Relaxed crystal structures

RbPbF3 (R3m), relaxed in r2SCAN:
{"group": "R3m", "cell": {"a": 6.912, "c": 7.844}, "sites": [["Rb", "3a", 0, 0, 0.55], ["Pb", "3a", 0, 0, 0.0368], ["F", "9b", -0.1893, 0.1893, 0.1716]]}

BaPbBr2F2 (P4mm), relaxed in r2SCAN:
{"group": "P4mm", "cell": {"a": 4.368, "c": 7.507}, "sites": [["Ba", "1a", 0, 0, 0.796], ["Pb", "1b", 0.5, 0.5, 0.179], ["F", "2c", 0.5, 0, -0.0069], ["Br", "1a", 0, 0, 0.3278], ["Br", "1b", 0.5, 0.5, 0.626]]}

PbBrF (P-6m2), relaxed in r2SCAN:
{"group": "P-6m2", "cell": {"a": 4.229, "c": 4.508}, "sites": [["Pb", "1a", 0, 0, 0], ["Br", "1d", "1/3", "2/3", 0.5], ["F", "1e", "2/3", "1/3", 0]]}

PbClF (P-6m2), relaxed in r2SCAN:
{"group": "P-6m2", "cell": {"a": 4.183, "c": 4.257}, "sites": [["Pb", "1a", 0, 0, 0], ["Cl", "1d", "1/3", "2/3", 0.5], ["F", "1e", "2/3", "1/3", 0]]}

SrPbBr2F2 (P4mm), relaxed in r2SCAN:
{"group": "P4mm", "cell": {"a": 4.204, "c": 7.543}, "sites": [["Sr", "1a", 0, 0, 0.796], ["Pb", "1b", 0.5, 0.5, 0.169], ["F", "2c", 0.5, 0, -0.0256], ["Br", "1a", 0, 0, 0.3256], ["Br", "1b", 0.5, 0.5, 0.6282]]}
